Relaxed surfaces of Mn2PbFePd2Rh2 (Pmmn)

Miller indices refer to the conventional cell with roughly a = 4.4 Å, b = 6.2 Å, c = 9.0 Å. A slab's termination, or an adsorbate's site, needn't be the most stable one. Unless it was free, the lattice is the bulk crystal's, which may come from another functional.

A (001) slab (4 Fe, 8 Mn, 4 Pb, 8 Pd and 8 Rh atoms), relaxed in RPBE:
32
Lattice="4.5007 0 0 0 6.2616 0 0 0 30.6385" pbc="T T F"
Pb 1.125 4.696 7.001
Mn 1.125 1.565 7.462
Pd 3.375 0.053 7.605
Pd 3.375 3.077 7.605
Rh 1.125 0.018 9.645
Rh 1.125 3.113 9.645
Fe 3.375 1.565 9.726
Mn 3.375 4.696 9.682
Fe 1.125 4.696 11.696
Mn 1.125 1.565 11.759
Rh 3.375 3.172 11.798
Rh 3.375 6.22 11.798
Pd 1.125 3.227 13.888
Pd 1.125 6.165 13.888
Mn 3.375 4.696 14.078
Pb 3.375 1.565 14.217
Pb 1.125 4.696 16.422
Mn 1.125 1.565 16.561
Pd 3.375 0.097 16.75
Pd 3.375 3.034 16.75
Rh 1.125 0.041 18.841
Rh 1.125 3.089 18.841
Fe 3.375 1.565 18.943
Mn 3.375 4.696 18.879
Fe 1.125 4.696 20.912
Mn 1.125 1.565 20.956
Rh 3.375 3.148 20.993
Rh 3.375 6.244 20.993
Pd 1.125 3.184 23.034
Pd 1.125 6.208 23.034
Mn 3.375 4.696 23.177
Pb 3.375 1.565 23.637

A (001) slab with O added as an adsorbate (8 Fe, 16 Mn, 1 O, 8 Pb, 16 Pd and 16 Rh atoms, net moment 1.1 μB), relaxed in RPBE with the first 48 atoms held:
65
Lattice="4.5007 6.2616 0 -4.5007 6.2616 0 0 0 30.6385" pbc="T T F"
Pb -3.375 4.696 5.751
Pb 1.125 4.696 5.751
Mn 1.125 1.565 6.212
Mn 1.125 7.827 6.212
Pd -1.125 3.077 6.355
Pd -1.125 6.315 6.355
Pd 3.375 6.315 6.355
Pd -1.125 9.339 6.355
Rh 1.125 3.113 8.395
Mn -1.125 4.696 8.432
Mn 3.375 4.696 8.432
Rh -3.375 6.279 8.395
Rh 1.125 6.279 8.395
Rh 1.125 9.375 8.395
Fe -1.125 1.565 8.476
Fe -1.125 7.827 8.476
Fe -3.375 4.696 10.446
Fe 1.125 4.696 10.446
Mn 1.125 1.565 10.509
Rh -1.125 3.172 10.548
Rh -1.125 6.22 10.548
Rh 3.375 6.22 10.548
Mn 1.125 7.827 10.509
Rh -1.125 9.434 10.548
Pd 1.125 3.227 12.638
Pd -3.375 6.165 12.638
Pd 1.125 6.165 12.638
Pd 1.125 9.489 12.638
Mn -1.125 4.696 12.828
Mn 3.375 4.696 12.828
Pb -1.125 1.565 12.967
Pb -1.125 7.827 12.967
Pb -3.375 4.696 15.172
Pb 1.125 4.696 15.172
Mn 1.125 1.565 15.311
Mn 1.125 7.827 15.311
Pd -1.125 3.034 15.5
Pd -1.125 6.358 15.5
Pd 3.375 6.358 15.5
Pd -1.125 9.296 15.5
Rh 1.125 3.089 17.591
Mn -1.125 4.696 17.629
Mn 3.375 4.696 17.629
Rh -3.375 6.303 17.591
Rh 1.125 6.303 17.591
Rh 1.125 9.351 17.591
Fe -1.125 1.565 17.693
Fe -1.125 7.827 17.693
Fe -3.372 4.696 19.623
Rh -1.124 3.143 19.741
Fe 1.126 4.696 19.662
Rh -1.124 6.249 19.741
Rh 3.372 6.233 19.745
Mn -3.368 7.825 19.714
Mn 1.133 7.829 19.714
Rh -1.129 9.421 19.745
Pd 1.147 3.192 21.784
Pd -3.335 6.186 21.756
Pd 1.147 6.201 21.784
Pd 1.165 9.468 21.756
Mn -1.077 4.696 21.906
Mn 3.361 4.696 21.951
Pb -1.111 1.586 22.372
Pb -1.111 7.807 22.372
O 0.059 10.958 23.206

A (001) slab (8 Fe, 16 Mn, 8 Pb, 16 Pd and 16 Rh atoms), relaxed in RPBE with the first 48 atoms held:
64
Lattice="4.5007 6.2616 0 -4.5007 6.2616 0 0 0 30.6385" pbc="T T F"
Pb -3.375 4.696 5.751
Pb 1.125 4.696 5.751
Mn 1.125 1.565 6.212
Mn 1.125 7.827 6.212
Pd -1.125 3.077 6.355
Pd -1.125 6.315 6.355
Pd 3.375 6.315 6.355
Pd -1.125 9.339 6.355
Rh 1.125 3.113 8.395
Mn -1.125 4.696 8.432
Mn 3.375 4.696 8.432
Rh -3.375 6.279 8.395
Rh 1.125 6.279 8.395
Rh 1.125 9.375 8.395
Fe -1.125 1.565 8.476
Fe -1.125 7.827 8.476
Fe -3.375 4.696 10.446
Fe 1.125 4.696 10.446
Mn 1.125 1.565 10.509
Rh -1.125 3.172 10.548
Rh -1.125 6.22 10.548
Rh 3.375 6.22 10.548
Mn 1.125 7.827 10.509
Rh -1.125 9.434 10.548
Pd 1.125 3.227 12.638
Pd -3.375 6.165 12.638
Pd 1.125 6.165 12.638
Pd 1.125 9.489 12.638
Mn -1.125 4.696 12.828
Mn 3.375 4.696 12.828
Pb -1.125 1.565 12.967
Pb -1.125 7.827 12.967
Pb -3.375 4.696 15.172
Pb 1.125 4.696 15.172
Mn 1.125 1.565 15.311
Mn 1.125 7.827 15.311
Pd -1.125 3.034 15.5
Pd -1.125 6.358 15.5
Pd 3.375 6.358 15.5
Pd -1.125 9.296 15.5
Rh 1.125 3.089 17.591
Mn -1.125 4.696 17.629
Mn 3.375 4.696 17.629
Rh -3.375 6.303 17.591
Rh 1.125 6.303 17.591
Rh 1.125 9.351 17.591
Fe -1.125 1.565 17.693
Fe -1.125 7.827 17.693
Mn 1.125 1.566 19.705
Rh -1.125 3.147 19.743
Fe -3.376 4.696 19.662
Fe 1.124 4.696 19.662
Rh -1.125 6.245 19.743
Rh 3.376 6.245 19.742
Mn 1.125 7.827 19.705
Rh -1.125 9.409 19.742
Pd 1.126 3.185 21.783
Pd -3.375 6.209 21.784
Pd 1.126 6.207 21.783
Pd 1.125 9.445 21.784
Mn -1.124 4.696 21.926
Mn -1.123 10.958 21.925
Pb -1.124 1.566 22.384
Pb -1.124 7.827 22.384
